Relaxed structures: Cmcm TiSi2(010) on P63/mmc Ti(0001)

3 cells of TiSi2(010) on 5 of Ti(0001), with [10-1] along [1-100]; the film is strained by +1.4% and −2.6% in the plane and +0.4% along its normal. The learned potential PET-MAD placed the film on the substrate, for up to three pairs of terminations. DFT then relaxed up to 6 Å on each side of the interface, with the rest of the substrate held and the rest of the film rigid, and the same atoms of each slab alone.

The interface (24 Si and 37 Ti atoms), relaxed in r2SCAN+rVV10:
61
Lattice="0 5.0749 0 -7.325 -2.5375 0 0 0 35.84" pbc="T T F"
Ti -5.869 -1.69 6.633
Ti -4.404 0.847 6.633
Ti -1.474 0.847 6.633
Ti -2.939 3.385 6.633
Ti -0.009 3.385 6.633
Ti -4.395 -0.847 8.804
Ti -5.86 1.69 8.804
Ti -2.93 1.69 8.804
Ti 0 1.691 8.804
Ti -1.465 4.228 8.804
Ti -5.86 -1.692 11.163
Ti -4.395 0.846 11.163
Ti -1.465 0.846 11.163
Ti -2.93 3.383 11.163
Ti 0 3.383 11.163
Ti -1.463 4.267 13.418
Ti -4.506 -0.815 13.506
Ti -2.898 1.598 13.474
Ti -0.031 1.6 13.472
Ti -5.75 1.72 13.507
Ti -0.01 3.348 15.583
Ti -2.937 3.363 15.573
Ti -1.457 0.8 15.846
Ti -5.976 -1.685 15.904
Ti -4.267 0.851 15.9
Si -2.721 -0.45 17.868
Si -2.713 2.126 17.859
Si -0.176 2.116 17.876
Si -0.178 4.62 17.869
Si -5.112 -0.412 18.017
Si -5.108 2.126 18.017
Ti -1.448 0.841 19.854
Ti -6.352 0.842 19.989
Ti -3.866 3.39 19.981
Si -6.323 -1.695 20.544
Si -3.897 0.849 20.544
Si -1.446 3.379 20.549
Si -5.109 -0.424 22.146
Si -2.667 2.112 22.141
Si -0.227 4.653 22.139
Ti -2.668 -0.424 22.718
Ti -5.11 2.114 22.718
Ti -0.226 2.114 22.718
Si -6.332 -1.694 24.705
Si -6.33 0.846 24.704
Si -3.89 0.844 24.705
Si -1.447 0.846 24.704
Si -3.888 3.383 24.704
Si -1.448 3.381 24.705
Ti -5.112 -0.426 26.659
Ti -2.67 2.112 26.659
Ti -0.228 4.649 26.659
Si -2.669 -0.424 27.354
Si -5.111 2.113 27.354
Si -0.227 2.113 27.354
Si -6.33 0.846 29.096
Si -1.447 0.846 29.096
Si -3.889 3.383 29.096
Ti -6.33 -1.693 29.27
Ti -3.889 0.845 29.27
Ti -1.447 3.382 29.27

The strained slab of Cmcm TiSi2(010) alone (24 Si and 12 Ti atoms), relaxed in r2SCAN+rVV10:
36
Lattice="0 5.0749 0 -7.325 -2.5375 0 0 0 25.6" pbc="T T F"
Si -5.107 -0.447 7.06
Si -2.665 -0.446 7.085
Si -5.106 2.091 7.085
Si -2.665 2.091 7.06
Si -0.223 2.091 7.085
Si -0.223 4.628 7.06
Ti -6.327 0.823 9.178
Ti -1.444 0.822 9.178
Ti -3.886 3.36 9.178
Si -6.327 -1.715 9.622
Si -3.886 0.823 9.622
Si -1.444 3.36 9.622
Si -5.107 -0.446 11.266
Si -2.665 2.091 11.266
Si -0.223 4.629 11.266
Ti -2.665 -0.446 11.911
Ti -5.107 2.091 11.911
Ti -0.223 2.091 11.911
Si -6.329 -1.716 13.898
Si -6.327 0.824 13.897
Si -3.887 0.821 13.898
Si -1.444 0.824 13.897
Si -3.885 3.361 13.897
Si -1.445 3.359 13.898
Ti -5.109 -0.448 15.852
Ti -2.667 2.089 15.852
Ti -0.225 4.627 15.852
Si -2.666 -0.447 16.547
Si -5.108 2.091 16.547
Si -0.224 2.091 16.547
Si -6.327 0.823 18.289
Si -1.444 0.823 18.289
Si -3.886 3.361 18.289
Ti -6.327 -1.715 18.464
Ti -3.886 0.822 18.464
Ti -1.444 3.36 18.464

The interface (24 Si and 37 Ti atoms), relaxed in r2SCAN+rVV10:
61
Lattice="0 5.0749 0 -7.325 -2.5375 0 0 0 38.4" pbc="T T F"
Ti -5.869 -1.69 7.657
Ti -4.404 0.847 7.657
Ti -1.474 0.847 7.657
Ti -2.939 3.385 7.657
Ti -0.009 3.385 7.657
Ti -4.395 -0.847 9.828
Ti -5.86 1.69 9.828
Ti -2.93 1.69 9.828
Ti 0 1.691 9.828
Ti -1.465 4.228 9.828
Ti -5.86 -1.692 12.188
Ti -4.395 0.846 12.188
Ti -1.465 0.846 12.188
Ti -2.93 3.383 12.188
Ti 0 3.383 12.188
Ti -4.404 -0.806 14.458
Ti -0.008 1.672 14.452
Ti -1.477 4.206 14.458
Ti -5.886 1.682 14.566
Ti -2.926 1.687 14.559
Ti -5.814 -1.614 16.753
Ti -1.268 0.674 16.779
Ti -0.24 3.207 16.791
Ti -3.033 3.472 16.758
Ti -4.388 0.925 16.887
Si -6.862 2.142 18.682
Si -2.028 2.127 18.676
Si -4.447 -0.607 18.789
Ti -6.888 -0.455 19.462
Ti -2.004 -0.452 19.459
Ti -4.442 2.078 19.535
Si -0.783 0.791 21.437
Si -0.779 3.327 21.443
Si -3.218 3.358 21.449
Si -5.671 -1.719 21.456
Si -5.666 0.812 21.457
Si -3.224 0.814 21.463
Ti -4.444 -0.465 23.474
Ti -6.891 2.076 23.468
Ti -2.001 2.077 23.47
Si -6.888 -0.462 24.045
Si -2.004 -0.462 24.045
Si -4.446 2.076 24.045
Si -5.665 0.805 25.636
Si -0.781 0.805 25.636
Si -3.223 3.343 25.636
Ti -5.664 -1.733 26.209
Ti -3.222 0.804 26.209
Ti -0.78 3.342 26.209
Si -6.883 -0.462 28.224
Si -4.44 -0.462 28.21
Si -1.999 -0.462 28.224
Si -6.882 2.075 28.21
Si -4.441 2.075 28.224
Si -1.998 2.075 28.21
Ti -5.665 0.802 30.182
Ti -0.782 0.802 30.182
Ti -3.224 3.34 30.182
Si -5.665 -1.736 30.796
Si -3.223 0.801 30.796
Si -0.782 3.339 30.796

The strained slab of Cmcm TiSi2(010) alone (24 Si and 12 Ti atoms), relaxed in r2SCAN+rVV10:
36
Lattice="0 5.0749 0 -7.325 -2.5375 0 0 0 25.6" pbc="T T F"
Si -4.503 -0.469 6.941
Si -6.945 2.068 6.941
Si -2.062 2.068 6.941
Ti -6.945 -0.469 7.451
Ti -2.062 -0.469 7.451
Ti -4.503 2.068 7.451
Si -5.724 -1.738 9.417
Si -5.724 0.8 9.409
Si -3.283 0.8 9.417
Si -0.841 0.8 9.409
Si -3.283 3.337 9.409
Si -0.841 3.337 9.417
Ti -4.504 -0.469 11.42
Ti -6.946 2.068 11.42
Ti -2.062 2.069 11.42
Si -6.946 -0.469 12.01
Si -2.063 -0.469 12.01
Si -4.505 2.069 12.01
Si -5.723 0.798 13.6
Si -0.84 0.798 13.6
Si -3.281 3.336 13.6
Ti -5.722 -1.74 14.174
Ti -3.281 0.797 14.174
Ti -0.839 3.335 14.174
Si -6.941 -0.469 16.188
Si -4.498 -0.469 16.174
Si -2.058 -0.469 16.188
Si -6.94 2.069 16.174
Si -4.5 2.068 16.188
Si -2.057 2.069 16.174
Ti -5.724 0.795 18.146
Ti -0.84 0.795 18.146
Ti -3.282 3.333 18.146
Si -5.723 -1.743 18.76
Si -3.282 0.795 18.76
Si -0.84 3.332 18.76

The interface (24 Si and 37 Ti atoms), relaxed in r2SCAN+rVV10:
61
Lattice="0 5.0749 0 -7.325 -2.5375 0 0 0 35.84" pbc="T T F"
Ti -5.869 -1.69 6.594
Ti -4.404 0.847 6.594
Ti -1.474 0.847 6.594
Ti -2.939 3.385 6.594
Ti -0.009 3.385 6.594
Ti -4.395 -0.847 8.765
Ti -5.86 1.69 8.765
Ti -2.93 1.69 8.765
Ti 0 1.691 8.765
Ti -1.465 4.228 8.765
Ti -5.86 -1.692 11.124
Ti -4.395 0.846 11.124
Ti -1.465 0.846 11.124
Ti -2.93 3.383 11.124
Ti 0 3.383 11.124
Ti -1.442 4.209 13.314
Ti -7.265 -0.829 13.415
Ti -2.931 1.71 13.392
Ti -4.388 -0.748 13.513
Ti -5.812 1.794 13.501
Ti -1.46 0.749 15.526
Ti -2.773 3.365 15.643
Ti -0.06 3.383 15.657
Ti -5.865 -1.367 15.893
Ti -4.301 1.133 15.875
Si -1.315 4.451 17.752
Ti -3.77 -0.609 17.979
Ti -6.169 1.897 17.973
Ti -1.294 1.934 17.953
Si -6.201 -0.62 18.408
Si -3.726 1.92 18.4
Si -0.147 0.526 19.874
Si -2.438 3.297 19.887
Si -4.946 0.616 20.021
Ti -4.949 3.155 20.637
Ti -2.522 0.706 20.673
Ti -0.05 3.117 20.675
Si -6.173 -0.644 22.642
Si -3.726 -0.624 22.625
Si -6.172 1.898 22.628
Si -3.727 1.918 22.644
Si -1.286 1.91 22.638
Si -1.285 4.447 22.636
Ti -4.951 0.639 24.645
Ti -0.067 0.639 24.645
Ti -2.509 3.176 24.645
Si -2.508 0.639 25.267
Si -4.95 3.176 25.267
Si -0.067 3.176 25.267
Si -3.732 -0.633 26.889
Si -6.173 1.904 26.889
Si -1.29 1.904 26.889
Ti -6.172 -0.635 27.389
Ti -3.73 1.903 27.389
Ti -1.288 4.44 27.389
Si -4.949 0.632 29.412
Si -2.511 0.635 29.425
Si -0.066 0.632 29.412
Si -4.953 3.173 29.425
Si -2.507 3.169 29.412
Si -0.069 3.172 29.425

The strained slab of Cmcm TiSi2(010) alone (24 Si and 12 Ti atoms), relaxed in r2SCAN+rVV10:
36
Lattice="0 5.0749 0 -7.325 -2.5375 0 0 0 25.6" pbc="T T F"
Si -1.147 4.624 6.449
Ti -3.55 -0.404 7.031
Ti -6.07 2.04 7.031
Ti -1.147 2.087 6.952
Si -6.037 -0.48 7.439
Si -3.583 2.116 7.439
Si -0.038 0.662 8.863
Si -2.257 3.511 8.862
Si -4.81 0.818 9.031
Ti -7.229 0.726 9.726
Ti -2.39 0.911 9.726
Ti -4.81 3.356 9.673
Si -6.031 -0.467 11.689
Si -3.588 -0.442 11.668
Si -6.032 2.079 11.668
Si -3.588 2.103 11.689
Si -1.147 2.087 11.683
Si -1.147 4.624 11.677
Ti -7.252 -1.719 13.69
Ti -4.81 0.818 13.69
Ti -2.368 3.356 13.69
Si -7.251 0.818 14.312
Si -2.368 0.819 14.312
Si -4.809 3.356 14.312
Si -3.591 -0.454 15.935
Si -6.032 2.084 15.935
Si -1.149 2.084 15.935
Ti -6.031 -0.455 16.435
Ti -3.589 2.082 16.435
Ti -1.147 4.62 16.435
Si -7.25 -1.726 18.458
Si -7.254 0.815 18.47
Si -4.808 0.811 18.458
Si -2.37 0.815 18.47
Si -2.367 3.349 18.458
Si -4.812 3.352 18.47
